Relaxed structures: F-43m ScNiSb(110) on Pnma GeS(001)

3 cells of ScNiSb(110) on 2 of GeS(001), with [1-1-2] along [010]; the film is strained by +0.1% and −3.0% in the plane and +1.0% along its normal. The learned potential PET-MAD placed the film on the substrate, for up to three pairs of terminations. DFT then relaxed up to 6 Å on each side of the interface, with the rest of the substrate held and the rest of the film rigid, and the same atoms of each slab alone.

The strained slab of F-43m ScNiSb(110) alone (33 Ni, 33 Sb and 33 Sc atoms), relaxed in r2SCAN+rVV10:
99
Lattice="7.2042 0 0 0 10.5188 0 0 0 35.84" pbc="T T F"
Sb 7.04 0.49 6.969
Sb 4.639 3.996 6.969
Sb 2.238 7.502 6.969
Sc 2.267 2.225 7.189
Sc 7.07 5.731 7.189
Sc 4.668 9.237 7.189
Ni 7.054 3.103 7.292
Ni 4.652 6.609 7.292
Ni 2.251 10.116 7.292
Sb 3.529 0.524 9.28
Sc 5.944 2.255 9.252
Ni 3.501 3.107 9.286
Sb 1.128 4.031 9.28
Sc 3.543 5.761 9.252
Ni 1.099 6.614 9.286
Sb 5.931 7.537 9.28
Sc 1.141 9.267 9.252
Ni 5.902 10.12 9.286
Sb 7.118 0.511 11.429
Sc 2.334 2.253 11.435
Ni 7.138 3.139 11.438
Sb 4.717 4.018 11.429
Sc 7.137 5.76 11.435
Ni 4.737 6.645 11.438
Sb 2.315 7.524 11.429
Sc 4.736 9.266 11.435
Ni 2.335 10.152 11.438
Sb 3.523 0.514 13.591
Sc 5.941 2.259 13.592
Ni 3.54 3.135 13.592
Sb 1.122 4.02 13.591
Sc 3.54 5.765 13.592
Ni 1.139 6.641 13.592
Sb 5.924 7.527 13.591
Sc 1.138 9.271 13.592
Ni 5.941 10.148 13.592
Sb 7.125 0.514 15.757
Sc 2.339 2.259 15.758
Ni 7.142 3.135 15.758
Sb 4.724 4.02 15.757
Sc 7.142 5.765 15.758
Ni 4.741 6.641 15.758
Sb 2.322 7.527 15.757
Sc 4.74 9.271 15.758
Ni 2.339 10.148 15.758
Sb 3.523 0.514 17.922
Sc 5.941 2.259 17.923
Ni 3.54 3.135 17.923
Sb 1.122 4.02 17.922
Sc 3.54 5.765 17.923
Ni 1.139 6.641 17.923
Sb 5.924 7.527 17.922
Sc 1.138 9.271 17.923
Ni 5.941 10.148 17.923
Sb 7.125 0.514 20.087
Sc 2.339 2.259 20.088
Ni 7.142 3.135 20.088
Sb 4.724 4.02 20.087
Sc 7.142 5.765 20.088
Ni 4.741 6.641 20.088
Sb 2.322 7.527 20.087
Sc 4.74 9.271 20.088
Ni 2.339 10.148 20.088
Sb 3.523 0.514 22.253
Sc 5.941 2.259 22.254
Ni 3.54 3.135 22.254
Sb 1.122 4.02 22.253
Sc 3.54 5.765 22.254
Ni 1.139 6.641 22.254
Sb 5.924 7.527 22.253
Sc 1.138 9.271 22.254
Ni 5.941 10.148 22.254
Sb 7.126 0.516 24.398
Sc 2.342 2.259 24.398
Ni 7.14 3.137 24.397
Sb 4.724 4.023 24.398
Sc 7.145 5.766 24.398
Ni 4.738 6.644 24.397
Sb 2.323 7.529 24.398
Sc 4.744 9.272 24.398
Ni 2.337 10.15 24.397
Sb 3.53 0.523 26.547
Ni 3.534 3.135 26.533
Sb 1.129 4.029 26.547
Ni 1.133 6.641 26.533
Sb 5.931 7.535 26.547
Ni 5.936 10.148 26.533
Sc 5.942 2.253 26.581
Sc 3.541 5.76 26.581
Sc 1.139 9.266 26.581
Ni 7.059 3.088 28.554
Ni 4.657 6.595 28.554
Ni 2.256 10.101 28.554
Sc 2.308 2.243 28.655
Sc 7.11 5.749 28.655
Sc 4.709 9.256 28.655
Sb 7.083 0.511 28.861
Sb 4.682 4.018 28.861
Sb 2.28 7.524 28.861
